Relaxed structures: P21/m Bi2In4S9(100) on Fd-3m Si(110)

1 cell of Bi2In4S9(100) on 3 of Si(110), with [010] along [1-10]; the film is strained by +0.3% and −2.1% in the plane and +1.0% along its normal. The learned potential PET-MAD placed the film on the substrate, for up to three pairs of terminations. DFT then relaxed up to 6 Å on each side of the interface, with the rest of the substrate held and the rest of the film rigid, and the same atoms of each slab alone.

The interface (8 Bi, 6 H, 16 In, 36 S and 72 Si atoms), relaxed in r2SCAN+rVV10:
138
Lattice="3.8403 0 0 0 16.293 0 0 0 61.44" pbc="T T F"
H 0.008 2.223 6.569
H 1.932 4.58 6.569
H 0.008 7.654 6.569
H 1.932 10.011 6.569
H 0.008 13.085 6.569
H 1.932 15.443 6.569
Si 1.927 0.02 7.785
Si 0.008 1.355 7.786
Si 1.927 5.451 7.785
Si 0.008 6.786 7.786
Si 1.927 10.882 7.785
Si 0.008 12.217 7.786
Si 0.006 2.723 9.685
Si 1.927 4.077 9.684
Si 0.006 8.154 9.685
Si 1.927 9.508 9.684
Si 0.006 13.585 9.685
Si 1.927 14.939 9.684
Si 1.922 0.004 11.599
Si 0.004 1.359 11.598
Si 1.922 5.435 11.599
Si 0.004 6.79 11.598
Si 1.922 10.866 11.599
Si 0.004 12.221 11.598
Si 0 2.716 13.512
Si 1.92 4.073 13.512
Si 0 8.146 13.512
Si 1.92 9.504 13.512
Si 0 13.578 13.512
Si 1.92 14.935 13.512
Si 1.92 0 15.432
Si 0 1.358 15.432
Si 1.92 5.431 15.432
Si 0 6.789 15.432
Si 1.92 10.862 15.432
Si 0 12.22 15.432
Si 0 2.716 17.352
Si 1.92 4.073 17.352
Si 0 8.146 17.352
Si 1.92 9.504 17.352
Si 0 13.578 17.352
Si 1.92 14.935 17.352
Si 1.92 0 19.273
Si 0 1.358 19.273
Si 1.92 5.431 19.273
Si 0 6.789 19.273
Si 1.92 10.862 19.273
Si 0 12.22 19.273
Si 0 2.716 21.193
Si 1.92 4.073 21.193
Si 0 8.146 21.193
Si 1.92 9.504 21.193
Si 0 13.578 21.193
Si 1.92 14.935 21.193
Si 1.92 0 23.113
Si 0 1.358 23.113
Si 1.92 5.431 23.113
Si 0 6.789 23.113
Si 1.92 10.862 23.113
Si 0 12.22 23.113
Si 1.917 4.067 25.049
Si 3.837 8.181 24.998
Si 1.916 9.531 25.022
Si 1.916 14.917 25.034
Si 3.837 2.688 25.074
Si 3.836 13.567 25.056
Si 3.834 1.174 26.94
Si 3.837 6.789 26.868
Si 1.912 10.93 26.913
Si 1.917 5.445 26.963
Si 1.913 16.136 27.036
Si 3.833 12.28 27.054
Si 3.83 2.991 28.317
Si 3.817 8.202 28.72
Si 1.903 9.52 28.765
Si 1.911 4.116 28.899
Si 3.831 13.736 28.953
Si 1.911 15.082 29.148
S 3.795 6.785 30.383
In 1.931 11.018 30.827
S 0.005 12.652 30.995
In 1.901 7.259 31.951
S 1.72 4.807 32.446
S 1.487 9.496 32.84
S 3.575 1.9 33.938
In 3.625 4.509 34.04
S 3.544 7.021 34.785
In 1.624 8.579 35.35
Bi 1.622 12.688 35.418
Bi 1.652 1.573 35.752
S 3.543 14.474 35.779
S 3.542 10.399 35.857
S 1.645 4.197 35.971
S 3.553 2.199 37.946
S 1.634 8.196 38.036
S 1.631 12.359 38.054
Bi 3.55 4.774 38.153
Bi 3.555 9.979 38.491
In 3.552 14.187 38.5
S 1.633 15.822 38.597
In 1.637 1.675 39.9
S 1.633 4.288 39.974
S 3.553 13.636 41.047
S 3.553 7.09 41.148
S 1.633 10.291 41.109
S 3.556 1.503 41.577
In 1.632 6.21 42.419
In 1.633 12.496 42.459
In 3.554 9.338 42.629
In 3.554 15.624 42.68
S 1.636 4.035 43.515
S 1.634 14.733 43.945
S 1.634 8.2 44.045
S 3.553 11.537 43.976
S 3.554 1.244 45.121
In 3.555 3.853 45.194
S 3.554 6.011 46.485
In 1.634 7.643 46.586
Bi 1.634 11.84 46.598
Bi 1.638 0.768 46.95
S 3.556 9.473 47.038
S 1.633 3.342 47.144
S 3.552 13.623 47.053
S 3.554 1.361 49.15
S 1.633 11.478 49.197
S 1.634 7.412 49.294
Bi 3.548 3.92 49.385
Bi 3.555 9.222 49.622
In 3.553 13.407 49.704
S 1.635 15.029 49.765
In 1.635 0.895 51.118
S 1.63 3.501 51.208
S 3.554 12.507 52.043
S 3.553 0.586 52.782
In 3.557 14.527 53.484
In 1.634 11.497 53.905
S 3.557 10.148 54.522
S 1.637 13.897 54.923

The strained slab of P21/m Bi2In4S9(100) alone (8 Bi, 16 In and 36 S atoms), relaxed in r2SCAN+rVV10:
60
Lattice="3.8403 0 0 0 16.293 0 0 0 38.4" pbc="T T F"
S 3.507 7.925 6.805
S 1.565 11.694 7.235
In 3.487 10.334 7.809
In 1.587 7.308 8.248
S 1.599 4.957 8.961
S 1.601 9.321 9.701
S 3.527 2.023 10.528
In 3.521 4.633 10.621
S 3.534 6.795 11.978
In 1.616 8.411 12.033
Bi 1.609 12.595 12.126
Bi 1.608 1.615 12.349
S 3.53 14.413 12.453
S 1.609 4.171 12.586
S 3.531 10.347 12.551
S 3.529 2.189 14.602
S 1.61 8.186 14.692
S 1.608 12.349 14.71
Bi 3.527 4.764 14.809
Bi 3.531 9.969 15.147
In 3.528 14.177 15.156
S 1.609 15.812 15.252
In 1.613 1.665 16.556
S 1.609 4.278 16.63
S 3.529 13.626 17.703
S 3.529 7.08 17.804
S 1.609 10.281 17.765
S 3.532 1.493 18.233
In 1.609 6.2 19.075
In 1.609 12.486 19.114
In 3.53 9.328 19.285
In 3.53 15.614 19.336
S 1.612 4.025 20.171
S 3.529 11.527 20.632
S 1.61 14.723 20.601
S 1.61 8.19 20.701
S 3.53 1.234 21.777
In 3.531 3.844 21.849
S 3.53 6.001 23.141
In 1.61 7.633 23.242
Bi 1.61 11.83 23.254
Bi 1.614 0.758 23.606
S 3.532 9.463 23.694
S 3.529 13.613 23.709
S 1.609 3.332 23.8
S 3.53 1.351 25.806
S 1.61 7.402 25.949
S 1.61 11.468 25.852
Bi 3.525 3.91 26.041
Bi 3.531 9.212 26.277
In 3.53 13.397 26.36
S 1.611 15.019 26.42
In 1.611 0.885 27.774
S 1.606 3.491 27.864
S 3.531 12.497 28.699
S 3.529 0.576 29.438
In 3.533 14.517 30.14
In 1.611 11.487 30.561
S 3.533 10.138 31.178
S 1.613 13.887 31.579
